Relaxed structures: P-62m Pd2Si(10-10) on P63/mmc TiSe(10-10)

1 cell of Pd2Si(10-10) on 1 of TiSe(10-10), with [0001] along [1-210]; the film is strained by +4.5% and −2.2% in the plane and −1.2% along its normal. The learned potential PET-MAD placed the film on the substrate, for up to three pairs of terminations. DFT then relaxed up to 6 Å on each side of the interface, with the rest of the substrate held and the rest of the film rigid, and the same atoms of each slab alone.

The interface (18 Pd, 8 Se, 9 Si and 8 Ti atoms), relaxed in r2SCAN+rVV10:
43
Lattice="3.4147 0 0 0 6.7532 0 0 0 40.32" pbc="T T F"
Se 3.413 1.687 6.504
Ti 1.705 0.195 7.785
Ti 1.706 3.178 7.783
Se 3.414 5.065 8.369
Se 1.703 1.69 9.694
Ti 3.412 3.418 10.49
Ti 3.411 6.711 10.487
Se 1.705 5.067 11.497
Se 3.413 1.753 12.508
Ti 1.706 0.038 13.381
Ti 1.706 3.4 13.627
Se 3.414 5.172 14.456
Se 1.707 1.611 15.485
Ti 0 3.377 16.262
Ti 0 0.069 16.683
Se 1.707 4.919 17.297
Pd 1.709 0.089 18.904
Si 0.002 1.799 18.905
Pd 0.002 4.27 19.352
Pd 1.71 2.415 20.778
Si 1.71 5.095 20.913
Pd 0.002 0.102 21.024
Pd 0.003 4.105 22.307
Si 0.003 1.717 22.738
Pd 1.71 6.191 23.165
Pd 1.711 2.934 24.209
Si 0.001 5.053 24.564
Pd 0.004 0.755 24.938
Si 1.712 1.679 26.402
Pd 0.004 3.465 26.403
Pd 1.71 5.733 26.401
Pd 0.003 0.753 27.866
Si 0.001 5.055 28.241
Pd 1.71 2.932 28.597
Pd 1.71 6.224 29.646
Si 0.004 1.713 30.055
Pd 0.003 4.14 30.476
Pd 0.003 0.053 31.77
Pd 1.709 2.413 31.911
Si 1.709 5.045 32.012
Pd 0.001 4.152 33.443
Si 0.001 1.697 33.627
Pd 1.708 0.024 33.907

The slab of P63/mmc TiSe(10-10) alone (8 Se and 8 Ti atoms), relaxed in r2SCAN+rVV10:
16
Lattice="3.4147 0 0 0 6.7532 0 0 0 24" pbc="T T F"
Se 3.413 1.687 6.506
Ti 1.705 0.195 7.787
Ti 1.706 3.178 7.785
Se 3.414 5.065 8.371
Se 1.703 1.69 9.697
Ti 3.412 3.418 10.492
Ti 3.411 6.711 10.489
Se 1.705 5.067 11.499
Se 3.414 1.689 12.564
Ti 1.706 0.047 13.636
Ti 1.706 3.33 13.638
Se 3.414 5.066 14.351
Se 1.714 1.688 15.707
Ti 0.008 3.54 16.241
Ti 0.008 6.589 16.242
Se 1.714 5.064 17.502

The strained slab of P-62m Pd2Si(10-10) alone (18 Pd and 9 Si atoms), relaxed in r2SCAN+rVV10:
27
Lattice="3.4147 0 0 0 6.7532 0 0 0 28.8" pbc="T T F"
Pd 1.713 0.056 6.895
Si 0.005 1.707 7.175
Pd 0.005 4.148 7.384
Si 1.713 5.057 8.794
Pd 1.713 2.378 8.898
Pd 0.005 0.049 9.028
Pd 0.005 4.103 10.311
Si 0.005 1.685 10.755
Pd 1.713 6.161 11.152
Pd 1.713 2.903 12.205
Si 0.004 5.022 12.561
Pd 0.007 0.724 12.935
Si 1.714 1.648 14.399
Pd 0.006 3.434 14.4
Pd 1.713 5.702 14.398
Pd 0.005 0.721 15.862
Si 0.003 5.024 16.238
Pd 1.713 2.901 16.594
Pd 1.712 6.193 17.643
Si 0.007 1.682 18.052
Pd 0.005 4.109 18.473
Pd 0.005 0.021 19.767
Pd 1.711 2.381 19.908
Si 1.712 5.014 20.009
Pd 0.004 4.12 21.439
Si 0.004 1.666 21.623
Pd 1.71 6.746 21.904

The interface (18 Pd, 8 Se, 9 Si and 8 Ti atoms), relaxed in r2SCAN+rVV10:
43
Lattice="3.4147 0 0 0 6.7532 0 0 0 40.32" pbc="T T F"
Se 3.413 1.687 6.507
Ti 1.705 0.195 7.789
Ti 1.706 3.178 7.787
Se 3.414 5.065 8.373
Se 1.703 1.69 9.698
Ti 3.412 3.418 10.494
Ti 3.411 6.711 10.491
Se 1.705 5.067 11.501
Se 3.413 1.778 12.523
Ti 1.706 0.049 13.339
Ti 1.706 3.421 13.678
Se 3.413 5.209 14.454
Se 1.707 1.598 15.547
Ti 3.414 3.409 16.224
Ti 3.414 0.156 16.908
Se 1.707 5.015 17.298
Si 0 1.84 19.012
Pd 0 4.295 19.046
Pd 1.707 0.114 19.186
Pd 1.707 2.896 20.697
Si 0 5.052 21.22
Pd 0 0.689 21.379
Si 1.708 1.607 22.868
Pd 0 3.391 22.924
Pd 1.708 5.709 22.93
Pd 0.001 0.69 24.358
Si 3.413 4.992 24.733
Pd 1.708 2.869 25.09
Pd 1.708 6.248 26.234
Si 3.414 1.614 26.59
Pd 0.002 4.069 26.963
Pd 0.002 0.026 28.429
Pd 1.708 2.293 28.427
Si 1.709 4.993 28.428
Pd 0.001 4.065 29.888
Si 0.001 1.587 30.237
Pd 1.708 6.225 30.603
Pd 1.709 2.761 31.663
Si 3.414 4.903 32.13
Pd 0.001 0.653 32.484
Pd 1.707 5.574 33.643
Si 1.71 1.518 33.895
Pd 0.001 3.211 33.895

The strained slab of P-62m Pd2Si(10-10) alone (18 Pd and 9 Si atoms), relaxed in r2SCAN+rVV10:
27
Lattice="3.4147 0 0 0 6.7532 0 0 0 28" pbc="T T F"
Pd 0.005 4.121 6.549
Si 0.005 1.661 6.866
Pd 1.712 6.54 7.046
Pd 1.712 2.801 8.276
Si 0.007 5.06 8.629
Pd 0.005 0.689 9.089
Si 1.712 1.667 10.502
Pd 0.005 3.457 10.469
Pd 1.712 5.695 10.496
Pd 0.005 0.728 11.946
Si 0.003 5.03 12.321
Pd 1.713 2.907 12.677
Pd 1.713 6.286 13.822
Si 0.004 1.652 14.177
Pd 0.007 4.107 14.551
Pd 0.006 0.064 16.016
Pd 1.713 2.331 16.014
Si 1.714 5.031 16.015
Pd 0.005 4.103 17.476
Si 0.005 1.625 17.825
Pd 1.712 6.263 18.19
Pd 1.713 2.799 19.251
Si 0.004 4.941 19.717
Pd 0.006 0.691 20.071
Pd 1.711 5.612 21.231
Si 1.714 1.556 21.483
Pd 0.006 3.249 21.483

The interface (18 Pd, 8 Se, 9 Si and 8 Ti atoms), relaxed in r2SCAN+rVV10:
43
Lattice="3.4147 0 0 0 6.7532 0 0 0 40.96" pbc="T T F"
Se 3.413 1.687 6.754
Ti 1.705 0.195 8.035
Ti 1.706 3.178 8.033
Se 3.414 5.065 8.619
Se 1.703 1.69 9.944
Ti 3.412 3.418 10.74
Ti 3.411 6.711 10.737
Se 1.705 5.067 11.747
Se 0 1.611 12.762
Ti 1.708 3.339 13.602
Ti 1.708 6.724 13.909
Se 0.001 4.944 14.705
Se 1.711 1.788 15.749
Ti 0.004 0.01 16.492
Ti 0.005 3.284 17.004
Se 1.712 5.194 17.539
Si 0.007 1.619 19.11
Pd 1.714 3.375 19.273
Pd 0.007 5.759 19.564
Pd 1.715 0.88 20.708
Si 1.715 5.106 21.177
Pd 0.007 3.026 21.494
Pd 0.007 6.41 22.588
Si 1.715 1.807 22.965
Pd 1.715 4.246 23.368
Pd 1.715 0.226 24.795
Pd 0.007 2.494 24.793
Si 0.008 5.194 24.794
Pd 1.714 4.267 26.258
Si 1.712 1.816 26.633
Pd 0.006 6.446 26.989
Pd 0.007 3.072 28.134
Si 1.712 5.191 28.489
Pd 1.715 0.893 28.863
Si 0.008 1.842 30.288
Pd 0.006 5.857 30.284
Pd 1.715 3.633 30.358
Pd 1.713 0.851 31.702
Si 1.719 5.199 32.227
Pd 0.004 2.955 32.519
Pd 0.009 6.529 33.631
Si 1.712 1.784 33.908
Pd 1.712 4.196 34.299

The strained slab of P-62m Pd2Si(10-10) alone (18 Pd and 9 Si atoms), relaxed in r2SCAN+rVV10:
27
Lattice="3.4147 0 0 0 6.7532 0 0 0 28" pbc="T T F"
Si 0.008 1.702 6.545
Pd 1.715 3.412 6.478
Pd 0.008 5.808 6.768
Pd 1.715 0.873 7.946
Si 1.715 5.101 8.264
Pd 0.008 2.966 8.724
Pd 0.008 6.402 9.79
Si 1.715 1.81 10.184
Pd 1.715 4.271 10.517
Pd 1.715 0.23 11.983
Pd 0.007 2.498 11.981
Si 0.008 5.198 11.982
Pd 1.715 4.271 13.445
Si 1.712 1.82 13.82
Pd 0.007 6.45 14.177
Pd 0.008 3.076 15.321
Si 1.713 5.195 15.677
Pd 1.716 0.897 16.05
Si 0.008 1.846 17.475
Pd 1.716 3.637 17.545
Pd 0.007 5.861 17.472
Pd 1.714 0.855 18.89
Si 1.72 5.203 19.414
Pd 0.005 2.959 19.706
Pd 0.01 6.533 20.819
Si 1.713 1.788 21.096
Pd 1.713 4.2 21.486
